Relaxed structures from a DFT study of Bi on As's site at the Ga core of the 90° Shockley partial in GaAs (F-43m)

They can include metastable forms and reference structures, such as a clean host or a free molecule. Learned potentials proposed many of the starting structures, and made any amorphous part.

The defect in the dipole's cell (As287BiGa288, charge +3, net moment 1 μB), relaxed in r2SCAN:
576
Lattice="19.6274 -19.6999 0.0151 21.968 19.6999 -0.0305 0 0 16.0337" pbc="T T T"
Ga 18.003 -12.707 0.007
As 10.98 -10.276 0.014
As 17.967 -10.247 0.01
As 24.882 -10.242 0.005
Ga 20.285 -9.431 0.008
Ga 27.179 -9.427 0.003
As 20.316 -6.972 0.014
As 27.197 -6.983 0.009
Ga 8.589 -6.166 0.005
Ga 22.634 -6.152 0.01
Ga 29.5 -6.188 0.024
Ga 15.685 -6.138 0.015
As 15.79 -3.67 0.03
As 22.751 -3.692 0.01
As 29.557 -3.734 0.016
Ga 18.162 -2.864 0.023
Ga 25.072 -2.861 0.001
As 18.48 -0.416 0.042
Ga 20.824 0.427 0.01
As 35.455 2.824 -0.002
As 21.137 2.872 0.009
As 14.398 3.041 -0.008
Ga 23.474 3.706 0.001
Ga 16.682 3.788 0.005
As 30.603 6.091 0.026
As 16.724 6.215 0.011
As 23.582 6.159 0.001
Ga 32.941 6.937 -0.007
Ga 19.021 7.009 0.002
Ga 25.913 6.964 0.002
As 12.135 9.445 -0.009
As 25.944 9.425 -0.005
As 19.028 9.451 0.005
Ga 14.435 10.232 0.03
Ga 28.27 10.233 0.004
Ga 21.325 10.269 -0.008
As 21.278 12.722 -0.015
As 28.239 12.7 -0.017
Ga 16.691 13.477 -0.01
Ga 23.579 13.535 -0.023
Ga 18.852 16.804 -0.028
Ga 30.59 3.608 0.083
As 14.404 12.665 0.071
Ga 31.87 -3.008 0.216
Ga 13.946 0.663 0.213
As 32.433 -0.621 0.721
Ga 11.647 0.789 1.016
As 34.729 -0.613 1.734
As 11.01 3.026 1.847
As 12.175 -3.58 1.914
Ga 24.313 0.426 1.941
Ga 13.249 3.906 1.94
As 16.996 -16.816 2.001
Ga 19.297 -15.982 2.003
As 19.176 -13.531 2.006
As 26.062 -13.523 1.996
Ga 14.472 -12.753 2.012
Ga 21.478 -12.71 2.004
As 14.464 -10.269 2.01
As 21.439 -10.257 2.008
As 28.309 -10.251 2.004
Ga 30.615 -9.487 2.008
Ga 9.812 -9.434 2.02
Ga 16.796 -9.435 2.016
Ga 23.739 -9.433 2.009
As 30.602 -7.065 2.013
As 16.829 -6.963 2.026
As 23.764 -6.981 2.011
As 9.814 -6.945 2.005
Ga 19.167 -6.153 2.02
Ga 26.067 -6.168 2.008
Ga 12.155 -6.082 1.958
As 4.985 -3.717 2.002
As 19.287 -3.69 2.029
As 26.157 -3.714 2.004
Ga 35.105 -3.03 2.006
Ga 7.299 -2.894 2.009
Ga 21.63 -2.86 2.012
Ga 28.462 -2.929 2.016
Ga 14.616 -2.831 2.022
As 28.783 -0.475 1.951
As 6.925 -0.433 2.043
As 21.95 -0.412 1.999
Ga 4.57 0.42 2.006
Ga 39.291 0.434 1.954
As 4.259 2.872 1.985
As 17.708 2.884 2.021
As 24.632 2.869 1.993
Ga 34.161 3.565 2.003
Ga 6.519 3.737 1.958
Ga 20.026 3.706 2.015
Ga 27.009 3.66 1.999
As 27.085 6.126 2
As 34.104 6.063 1.99
As 20.127 6.159 2.009
As 13.289 6.304 2.002
Ga 29.435 6.92 2.036
Ga 8.708 7.022 1.967
Ga 15.6 7.029 2.013
Ga 22.438 6.983 2.005
As 22.466 9.439 2
As 29.455 9.404 2.009
As 15.591 9.454 2.03
Ga 24.78 10.25 1.996
Ga 17.884 10.263 2.01
As 17.837 12.705 2.006
As 24.742 12.71 1.986
Ga 20.122 13.533 1.993
Ga 27.055 13.52 1.985
As 20.01 15.985 1.977
Ga 22.289 16.818 1.969
As 21.99 19.277 1.957
Ga 32.889 -6.288 2.119
As 15.076 -0.387 2.103
Ga 17.429 0.435 2.072
As 31.712 2.766 2.136
As 32.851 -3.86 2.241
Ga 31.03 0.395 2.452
Bi 10.916 -0.294 3.557
As 38.09 -0.425 3.898
Ga 27.636 0.403 3.905
Ga 35.701 0.417 3.869
Ga 9.917 3.796 3.909
As 20.456 -16.822 4.005
Ga 22.742 -15.988 4.003
As 15.681 -13.544 4.01
As 22.626 -13.542 4.007
Ga 18.001 -12.716 4.008
Ga 24.912 -12.717 4.002
As 10.977 -10.285 4.022
As 17.969 -10.257 4.013
As 24.868 -10.275 4.009
Ga 27.158 -9.465 4.005
Ga 13.297 -9.41 4.006
Ga 20.287 -9.439 4.012
As 20.319 -6.981 4.016
As 27.154 -7.036 4.012
As 13.311 -6.916 3.991
Ga 29.462 -6.324 4.016
Ga 8.603 -6.155 4.013
Ga 22.634 -6.155 4.013
Ga 15.665 -6.122 4.029
As 29.453 -3.912 4.005
As 36.239 -3.758 4.029
As 8.557 -3.682 4.005
As 22.747 -3.7 4.011
As 15.755 -3.645 4.044
Ga 10.942 -2.963 3.967
Ga 3.783 -2.898 4.004
Ga 18.143 -2.851 4.03
Ga 25.064 -2.875 4.005
As 3.461 -0.439 3.991
As 25.332 -0.423 3.98
Ga 1.137 0.425 3.982
Ga 20.847 0.426 4.03
Ga 8.082 0.527 3.969
As 28.147 2.822 4.026
As 7.667 2.938 3.971
As 21.147 2.871 4.014
As 35.426 2.856 3.99
As 14.282 3.012 3.981
Ga 16.623 3.745 4.019
Ga 23.485 3.697 4.001
Ga 37.763 3.699 3.969
As 9.873 6.227 3.961
As 16.693 6.187 4.023
As 23.587 6.154 4.004
Ga 32.94 6.923 4.004
Ga 19.001 6.986 4.013
Ga 25.918 6.962 4.002
Ga 12.152 7.055 4.01
As 19.018 9.433 4.011
As 25.947 9.425 3.998
As 12.132 9.472 4.016
Ga 14.446 10.218 4.044
Ga 28.274 10.236 4.006
Ga 21.317 10.257 4.005
As 21.273 12.711 3.997
As 28.249 12.707 3.989
Ga 16.692 13.495 4.019
Ga 23.573 13.525 3.99
As 23.456 15.981 3.976
Ga 18.856 16.824 3.974
As 18.476 -0.403 4.091
Ga 14.088 0.598 4.09
Ga 30.571 3.601 4.131
As 30.595 6.084 4.07
As 14.423 12.642 4.082
Ga 31.663 -3.037 4.245
As 31.145 -0.636 4.773
As 28.842 -0.622 5.764
As 34.781 -0.477 5.917
Ga 39.256 0.425 5.914
As 21.985 19.284 5.941
As 16.973 -16.821 6.007
Ga 19.283 -15.991 6.006
As 19.166 -13.537 6.015
As 26.069 -13.517 6.005
Ga 14.51 -12.709 6.015
Ga 21.47 -12.718 6.012
As 21.431 -10.265 6.017
As 14.482 -10.241 6.007
As 28.314 -10.247 6.006
Ga 30.612 -9.46 6.038
Ga 9.81 -9.44 6.03
Ga 16.81 -9.426 6.016
Ga 23.731 -9.443 6.011
As 9.809 -6.951 6.022
As 16.843 -6.962 6.016
As 23.75 -6.995 6.018
As 30.601 -7.037 6.044
Ga 19.178 -6.152 6.018
Ga 26.053 -6.197 6.017
Ga 12.152 -6.105 6.017
As 26.118 -3.753 6.017
As 4.995 -3.714 6.007
As 19.297 -3.694 6.019
As 12.179 -3.61 6.003
Ga 28.418 -3.024 5.99
Ga 7.307 -2.88 6.001
Ga 21.638 -2.865 6.017
Ga 35.079 -2.938 6.015
Ga 14.586 -2.793 6.046
As 6.955 -0.413 5.952
As 21.957 -0.417 6.025
Ga 4.598 0.422 5.959
Ga 24.287 0.437 6.003
Ga 10.991 0.731 5.992
As 4.274 2.873 5.981
As 17.692 2.885 6.028
As 24.614 2.878 6.013
As 11.003 3.111 6.002
Ga 6.533 3.743 5.991
Ga 20.023 3.7 6.015
Ga 26.975 3.688 6.004
Ga 34.241 3.684 6.032
Ga 13.316 3.852 6.042
As 27.073 6.146 6.014
As 34.158 6.143 6.007
As 20.126 6.157 6.017
As 13.286 6.264 6.017
Ga 29.418 6.947 6.049
Ga 8.718 7.02 5.97
Ga 15.594 7.018 6.037
Ga 22.44 6.978 6.009
As 15.589 9.445 6.049
As 22.469 9.436 6.008
As 29.448 9.421 6.019
Ga 17.886 10.248 6.017
Ga 24.784 10.247 6.004
As 17.845 12.687 6.011
As 24.747 12.709 5.995
Ga 20.123 13.539 6
Ga 27.061 13.521 5.993
As 20.01 15.994 5.983
Ga 22.292 16.825 5.978
Ga 32.899 -6.276 6.096
Ga 17.291 0.448 6.079
As 31.913 2.821 6.149
As 32.865 -3.846 6.174
As 14.828 -0.318 6.217
Ga 32.553 0.443 6.455
As 10.206 -0.453 7.91
As 25.491 -0.421 7.942
Ga 27.889 0.416 7.899
Ga 35.935 0.392 7.873
As 20.457 -16.822 8.005
Ga 22.745 -15.992 8.001
As 15.684 -13.533 8.022
As 22.636 -13.539 8.01
Ga 18.002 -12.707 8.021
Ga 24.916 -12.686 8.002
As 10.98 -10.276 8.037
As 17.967 -10.247 8.024
As 24.884 -10.242 8.013
Ga 13.309 -9.436 8.018
Ga 20.285 -9.431 8.021
Ga 27.18 -9.425 8.009
As 13.342 -6.959 8.001
As 20.316 -6.972 8.027
As 27.197 -6.981 8.021
Ga 8.591 -6.162 8.027
Ga 22.634 -6.152 8.023
Ga 29.5 -6.188 8.04
Ga 15.685 -6.14 8.019
As 36.23 -3.783 8.003
As 8.507 -3.695 8.024
As 15.792 -3.671 8.01
As 22.751 -3.692 8.023
As 29.556 -3.734 8.033
Ga 3.812 -2.876 8.016
Ga 10.838 -2.881 7.955
Ga 18.163 -2.866 8.022
Ga 25.072 -2.861 8.014
As 3.529 -0.413 7.999
As 18.482 -0.416 8.029
As 38.234 -0.433 7.95
Ga 1.155 0.424 7.982
Ga 20.826 0.429 8.007
Ga 7.911 0.457 8.014
As 35.454 2.825 8.014
As 7.659 2.912 7.991
As 21.138 2.873 8.022
As 28.184 2.851 7.984
As 14.391 3.033 8.049
Ga 23.475 3.708 8.015
Ga 37.765 3.711 7.995
Ga 16.675 3.784 8.044
Ga 9.875 3.866 8.025
As 30.603 6.09 8.046
As 16.725 6.213 8.039
As 23.582 6.161 8.018
As 9.847 6.275 7.992
Ga 32.94 6.936 8.014
Ga 12.151 7.038 8.024
Ga 19.022 7.01 8.025
Ga 25.914 6.966 8.019
As 25.945 9.427 8.014
As 12.138 9.455 8.019
As 19.031 9.453 8.025
Ga 28.271 10.236 8.023
Ga 21.329 10.272 8.013
As 21.284 12.727 8.005
As 28.242 12.705 8.005
Ga 16.693 13.479 8.009
Ga 23.586 13.542 7.999
As 23.478 16.001 7.984
Ga 18.853 16.804 7.99
Ga 30.589 3.608 8.101
Ga 14.439 10.237 8.054
As 14.406 12.669 8.091
Ga 31.869 -3.008 8.233
Ga 13.875 0.666 8.346
As 32.431 -0.62 8.739
Ga 11.666 0.668 9.47
As 34.727 -0.611 9.75
As 12.24 -3.595 9.914
As 16.998 -16.814 10.014
Ga 19.3 -15.98 10.012
As 19.177 -13.529 10.019
As 26.053 -13.496 10.004
Ga 14.474 -12.753 10.029
Ga 21.479 -12.709 10.013
As 14.466 -10.269 10.028
As 21.438 -10.255 10.021
As 28.303 -10.223 10.019
Ga 30.614 -9.476 10.031
Ga 9.815 -9.42 10.043
Ga 16.797 -9.432 10.029
Ga 23.74 -9.433 10.02
As 30.602 -7.057 10.033
As 16.829 -6.959 10.036
As 23.762 -6.981 10.025
As 9.826 -6.925 10.028
Ga 19.168 -6.15 10.032
Ga 26.064 -6.165 10.02
Ga 12.173 -6.087 9.98
As 5.021 -3.687 10.027
As 19.285 -3.687 10.037
As 26.154 -3.712 10.02
Ga 35.105 -3.028 10.023
Ga 21.629 -2.859 10.023
Ga 28.46 -2.928 10.033
Ga 14.674 -2.819 10.017
As 28.779 -0.474 9.968
As 21.951 -0.41 10.003
Ga 4.626 0.432 10.03
Ga 24.314 0.427 9.951
Ga 39.297 0.436 9.961
As 4.249 2.876 10
As 17.729 2.883 10.043
As 24.635 2.871 10.008
As 10.998 2.986 9.965
Ga 34.161 3.565 10.021
Ga 20.037 3.711 10.034
Ga 27.011 3.664 10.015
Ga 6.493 3.769 9.966
Ga 13.241 3.878 10.013
As 27.088 6.132 10.017
As 34.106 6.063 10.008
As 20.136 6.163 10.029
As 13.286 6.283 10.038
Ga 15.595 7.019 10.041
Ga 22.445 6.991 10.024
Ga 8.695 7.058 9.987
As 22.475 9.447 10.019
As 29.461 9.415 10.027
Ga 17.882 10.26 10.03
Ga 24.789 10.264 10.016
As 17.837 12.703 10.024
As 24.759 12.726 10.006
Ga 20.123 13.533 10.01
Ga 27.075 13.548 10.01
As 20.012 15.986 9.993
Ga 22.291 16.821 9.984
As 21.999 19.28 9.954
Ga 32.889 -6.284 10.138
Ga 7.337 -2.833 10.056
As 7.018 -0.366 10.126
As 15.179 -0.398 10.11
Ga 17.484 0.434 10.075
Ga 29.437 6.927 10.055
As 15.59 9.447 10.051
As 31.712 2.766 10.153
As 32.851 -3.857 10.26
Ga 31.028 0.396 10.469
As 11.719 -0.373 11.732
As 38.093 -0.424 11.907
Ga 27.631 0.404 11.922
Ga 35.703 0.418 11.883
As 20.448 -16.82 12.019
Ga 22.729 -15.979 12.016
As 15.684 -13.543 12.026
As 22.619 -13.535 12.022
Ga 18.003 -12.713 12.023
Ga 24.904 -12.709 12.02
As 10.982 -10.28 12.039
As 17.969 -10.252 12.03
As 24.863 -10.267 12.026
Ga 13.303 -9.408 12.026
Ga 20.287 -9.436 12.028
Ga 27.148 -9.448 12.022
As 20.317 -6.977 12.033
As 27.149 -7.023 12.029
As 13.322 -6.916 12.013
Ga 29.46 -6.317 12.034
Ga 22.633 -6.155 12.029
Ga 15.675 -6.118 12.045
Ga 8.664 -6.05 12.034
As 29.451 -3.907 12.022
As 36.239 -3.757 12.045
As 22.742 -3.697 12.028
As 8.681 -3.533 12.026
Ga 3.784 -2.891 12.017
Ga 25.06 -2.874 12.022
Ga 11.141 -2.79 11.955
Ga 18.155 -2.85 12.046
As 3.45 -0.433 11.984
As 25.326 -0.422 11.997
Ga 1.127 0.428 11.983
Ga 20.87 0.427 12.046
As 28.147 2.824 12.043
As 14.3 2.903 11.993
As 21.163 2.875 12.03
As 35.429 2.857 12.005
As 7.608 3.021 11.992
Ga 16.605 3.713 12.037
Ga 23.496 3.705 12.018
Ga 37.767 3.7 11.984
Ga 9.88 3.864 11.965
As 16.691 6.161 12.041
As 23.6 6.164 12.021
As 9.851 6.279 11.976
Ga 32.943 6.926 12.021
Ga 18.995 6.977 12.031
Ga 25.93 6.98 12.018
Ga 12.145 7.058 12.035
As 19.017 9.426 12.028
As 25.969 9.449 12.015
As 12.132 9.476 12.036
Ga 21.315 10.256 12.022
Ga 28.299 10.278 12.022
As 21.273 12.71 12.013
As 28.3 12.764 12.007
Ga 16.691 13.495 12.035
Ga 23.574 13.528 12.006
As 23.457 15.984 11.991
Ga 18.854 16.825 11.988
As 15.771 -3.646 12.061
As 18.517 -0.406 12.102
Ga 14.052 0.447 12.103
Ga 30.572 3.602 12.148
As 30.598 6.087 12.087
Ga 14.445 10.219 12.062
As 14.423 12.643 12.099
Ga 8.009 0.629 12.168
Ga 31.662 -3.034 12.262
As 31.144 -0.634 12.791
Ga 10.363 0.65 13.435
As 28.839 -0.62 13.781
As 34.784 -0.476 13.933
Ga 39.25 0.425 13.926
As 10.951 2.975 13.947
As 21.976 19.283 13.947
As 16.971 -16.822 14.024
Ga 19.28 -15.988 14.024
As 19.165 -13.535 14.032
As 26.051 -13.496 14.033
Ga 14.513 -12.709 14.033
Ga 21.469 -12.715 14.032
As 21.429 -10.262 14.036
As 14.485 -10.24 14.027
As 28.304 -10.224 14.023
Ga 9.816 -9.424 14.041
Ga 16.812 -9.422 14.036
Ga 23.73 -9.443 14.033
As 16.842 -6.957 14.04
As 23.748 -6.994 14.037
As 9.824 -6.929 14.036
Ga 26.051 -6.195 14.039
Ga 12.165 -6.079 14.032
Ga 19.177 -6.149 14.04
As 26.115 -3.751 14.035
As 4.997 -3.712 14.014
As 19.294 -3.691 14.046
As 12.219 -3.579 14.033
Ga 28.415 -3.022 14.008
Ga 7.308 -2.859 14.002
Ga 21.636 -2.863 14.039
Ga 35.08 -2.937 14.031
As 6.801 -0.422 14.018
Ga 4.491 0.437 13.992
Ga 24.286 0.438 14.026
As 4.241 2.887 14.004
As 17.713 2.878 14.039
As 24.617 2.879 14.033
Ga 20.033 3.701 14.029
Ga 26.977 3.691 14.021
Ga 34.244 3.683 14.048
Ga 6.497 3.768 14.028
Ga 13.259 3.761 13.999
As 34.161 6.143 14.022
As 13.264 6.199 14.019
As 20.132 6.156 14.032
As 27.077 6.151 14.03
Ga 15.568 6.988 14.042
Ga 22.445 6.98 14.024
Ga 8.698 7.051 13.984
As 22.472 9.437 14.023
As 29.455 9.432 14.034
Ga 17.876 10.235 14.031
Ga 24.787 10.25 14.018
As 17.84 12.678 14.026
As 24.75 12.711 14.008
Ga 20.117 13.533 14.014
Ga 27.065 13.526 14.004
As 20.004 15.99 13.997
Ga 22.284 16.823 13.99
Ga 30.608 -9.454 14.052
As 30.6 -7.031 14.06
Ga 32.898 -6.273 14.112
Ga 14.63 -2.794 14.084
As 21.957 -0.415 14.054
Ga 17.345 0.437 14.096
Ga 29.422 6.955 14.063
As 15.578 9.423 14.061
As 32.866 -3.844 14.189
As 14.953 -0.339 14.211
As 31.915 2.822 14.165
Ga 32.555 0.443 14.471
As 10.122 -0.428 15.641
Ga 10.813 -2.827 15.945
Ga 27.889 0.416 15.917
Ga 35.937 0.391 15.89
Ga 9.851 3.857 15.932
As 20.447 -16.822 16.028
Ga 22.733 -15.987 16.031
As 15.685 -13.533 16.04
As 22.63 -13.535 16.034
Ga 24.913 -12.686 16.037
Ga 13.308 -9.431 16.034
As 13.34 -6.95 16.019
As 36.23 -3.785 16.019
As 8.501 -3.701 16.022
Ga 3.796 -2.888 16.021
As 3.461 -0.428 16.026
As 25.491 -0.421 15.964
As 38.237 -0.433 15.968
Ga 1.109 0.422 16.006
Ga 7.864 0.424 16.023
As 7.641 2.89 15.999
As 28.185 2.851 16.001
Ga 37.765 3.71 16.014
As 9.837 6.267 15.979
Ga 12.143 7.026 16.012
As 23.464 15.992 15.996
